Relaxed crystal structures

Sr2Ni2Si (R-3m), relaxed in r2SCAN+rVV10:
{"group": "R-3m", "cell": {"a": 4.008, "c": 27.013}, "sites": [["Sr", "6c", 0, 0, 0.4263], ["Ni", "6c", 0, 0, 0.3182], ["Si", "3a", 0, 0, 0]]}

Ba2Ni2Si (R-3m), relaxed in r2SCAN+rVV10:
{"group": "R-3m", "cell": {"a": 4.043, "c": 28.237}, "sites": [["Ba", "6c", 0, 0, 0.4272], ["Ni", "6c", 0, 0, 0.3187], ["Si", "3a", 0, 0, 0]]}

Ba2Ni2Ga (R-3m), relaxed in r2SCAN+rVV10:
{"group": "R-3m", "cell": {"a": 4.197, "c": 27.737}, "sites": [["Ba", "6c", 0, 0, 0.4264], ["Ni", "6c", 0, 0, 0.3201], ["Ga", "3a", 0, 0, 0]]}

Ba2Ni2Ir (R-3m), relaxed in r2SCAN+rVV10:
{"group": "R-3m", "cell": {"a": 4.239, "c": 27.232}, "sites": [["Ba", "6c", 0, 0, 0.4235], ["Ni", "6c", 0, 0, 0.3218], ["Ir", "3a", 0, 0, 0]]}

Ba2Ni2Ga (R-3m), relaxed in vdW-DF-cx:
{"group": "R-3m", "cell": {"a": 4.176, "c": 28.106}, "sites": [["Ba", "6c", 0, 0, 0.4241], ["Ni", "6c", 0, 0, 0.3179], ["Ga", "3a", 0, 0, 0]]}

Cs2Pt2Cd (R-3m), relaxed in r2SCAN+rVV10:
{"group": "R-3m", "cell": {"a": 4.696, "c": 32.806}, "sites": [["Cs", "6c", 0, 0, 0.4232], ["Pt", "6c", 0, 0, 0.3274], ["Cd", "3a", 0, 0, 0]]}
